Relaxed structures: In0.4375Ga0.5625As0.9375Sb0.0625/Al0.5625Ga0.4375As0.375Sb0.625 on InP(001)

Each layer is strained to the substrate's lattice, and an alloy is one quasirandom cell.

A superlattice of the two layers (Al15As30Ga21In12Sb18), relaxed in r2SCAN:
96
Lattice="8.3226 0 0 0 8.3226 0 0 0 35.6484" pbc="T T T"
In 0.024 4.21 0.843
Ga 4.12 4.223 0.764
In 4.156 8.284 0.846
In 0.002 8.268 0.888
As 6.113 4.262 2.224
As 2.198 4.265 2.294
As 2.089 8.212 2.43
As 6.229 8.221 2.411
In 2.109 2.115 3.793
In 6.204 2.133 3.766
Ga 2.123 6.198 3.814
Ga 6.194 6.186 3.76
As 8.295 6.123 5.096
As 4.185 6.228 5.217
As 8.31 2.186 5.289
As 4.165 2.075 5.363
Ga 4.176 4.176 6.622
Ga 8.296 4.211 6.639
Ga 4.18 8.291 6.63
In 8.29 8.262 6.645
As 2.093 4.239 7.935
As 6.216 4.161 8.021
As 2.198 8.234 8.042
As 6.111 0.01 8.131
Ga 2.214 6.195 9.379
Ga 6.116 6.208 9.39
In 2.105 2.115 9.484
Ga 6.19 2.126 9.484
Sb 0.004 6.243 10.741
As 8.209 2.087 10.887
As 4.166 6.126 10.864
As 4.25 2.2 11.005
Ga 4.189 4.216 12.425
In 4.179 8.276 12.371
In 8.296 0.03 12.472
In 8.287 4.14 12.481
As 2.186 4.245 13.867
As 2.105 8.244 13.948
As 6.128 4.261 13.956
As 6.209 8.228 13.999
Ga 2.105 6.223 15.336
In 2.131 2.106 15.369
In 6.196 2.084 15.426
Ga 6.216 6.245 15.414
As 0.027 6.241 16.736
As 4.131 6.256 16.781
As 0.026 2.076 16.909
As 4.136 2.077 16.999
Al 0.018 4.2 18.14
Ga 4.145 4.221 18.199
Al 0.091 8.283 18.19
Al 4.067 8.278 18.238
Sb 6.249 4.187 19.721
As 2.073 8.287 19.668
Sb 6.248 8.293 19.709
Sb 2.076 4.189 19.755
Al 2.094 1.936 21.143
Ga 2.088 6.366 21.206
Al 6.231 2.075 21.273
Al 6.235 6.244 21.322
Sb 0.046 2.038 22.771
Sb 4.119 2.044 22.83
Sb 0.046 6.285 22.809
Sb 4.116 6.275 22.855
Ga 0.116 4.153 24.28
Al 0.013 0.011 24.425
Ga 4.038 4.154 24.373
Ga 4.157 0.005 24.467
As 2.057 0.003 25.799
As 6.282 0.002 25.794
As 2.032 4.158 25.795
Sb 6.282 4.161 25.779
Al 6.364 1.966 27.248
Ga 2.007 2.077 27.156
Ga 2.007 6.247 27.158
Al 6.365 6.358 27.249
As 0.053 2.035 28.66
Sb 4.139 2.046 28.66
As 0.051 6.29 28.67
Sb 4.143 6.279 28.67
Al 0.02 4.157 29.952
Al 0.117 0.008 30.115
Ga 4.162 4.157 30.153
Al 4.018 0.007 30.288
Sb 6.263 0.025 31.649
Sb 2.041 4.144 31.632
Sb 6.3 4.141 31.613
As 2.032 0.008 31.699
Ga 2.068 6.307 33.109
Al 2.071 1.99 33.168
Al 6.243 6.231 33.176
Al 6.247 2.096 33.26
Sb 4.13 6.198 34.708
Sb 0.019 6.26 34.682
Sb 0.027 2.058 34.79
Sb 4.13 2.146 34.814
